Relaxed structures: P42/mnm MoO2(100) on P42/mnm MgTa2O6(101)

4 cells of MoO2(100) on 1 of MgTa2O6(101), with [010] along [010]; the film is strained by −4.2% and −4.7% in the plane and +4.9% along its normal. The learned potential PET-MAD placed the film on the substrate, for up to three pairs of terminations. DFT then relaxed up to 6 Å on each side of the interface, with the rest of the substrate held and the rest of the film rigid, and the same atoms of each slab alone.

The strained slab of P42/mnm MoO2(100) alone (20 Mo and 40 O atoms), relaxed in r2SCAN+rVV10:
60
Lattice="4.7057 0 0 0 10.3119 0 0 0 25.92" pbc="T T F"
O 4.072 2.467 6.636
O 4.068 5.082 6.639
O 4.072 7.623 6.636
O 4.068 10.238 6.639
Mo 4.433 1.197 8.018
Mo 4.461 3.774 7.965
Mo 4.433 6.353 8.018
Mo 4.461 8.93 7.965
O 1.085 2.486 8.618
O 1.083 5.063 8.62
O 1.085 7.642 8.618
O 1.083 10.219 8.62
O 3.235 1.198 9.446
O 3.339 3.774 9.421
O 3.235 6.354 9.446
O 3.339 8.93 9.421
Mo 2.062 2.581 10.441
Mo 2.063 4.968 10.441
Mo 2.062 7.737 10.441
Mo 2.063 10.124 10.441
O 0.916 1.196 11.366
O 0.84 3.776 11.418
O 0.916 6.352 11.366
O 0.84 8.931 11.418
O 3.229 2.495 11.947
O 3.23 5.055 11.947
O 3.229 7.651 11.947
O 3.23 10.211 11.947
Mo 4.388 1.197 12.971
Mo 4.388 3.775 12.971
Mo 4.388 6.353 12.971
Mo 4.388 8.931 12.971
O 0.791 2.485 14.056
O 0.791 5.063 14.056
O 0.791 7.641 14.056
O 0.791 10.219 14.056
O 3.151 1.195 14.508
O 3.151 3.773 14.508
O 3.151 6.351 14.508
O 3.151 8.929 14.508
Mo 2.014 2.484 15.51
Mo 2.014 5.062 15.51
Mo 2.014 7.64 15.51
Mo 2.014 10.218 15.51
O 0.878 1.196 16.63
O 0.878 3.774 16.63
O 0.878 6.352 16.63
O 0.878 8.93 16.63
O 3.136 2.486 17.228
O 3.136 5.064 17.228
O 3.136 7.642 17.228
O 3.136 10.22 17.228
Mo 4.379 1.197 18.03
Mo 4.379 3.775 18.03
Mo 4.379 6.353 18.03
Mo 4.379 8.931 18.03
O 4.679 2.487 19.397
O 4.679 5.065 19.397
O 4.679 7.643 19.397
O 4.679 10.221 19.397
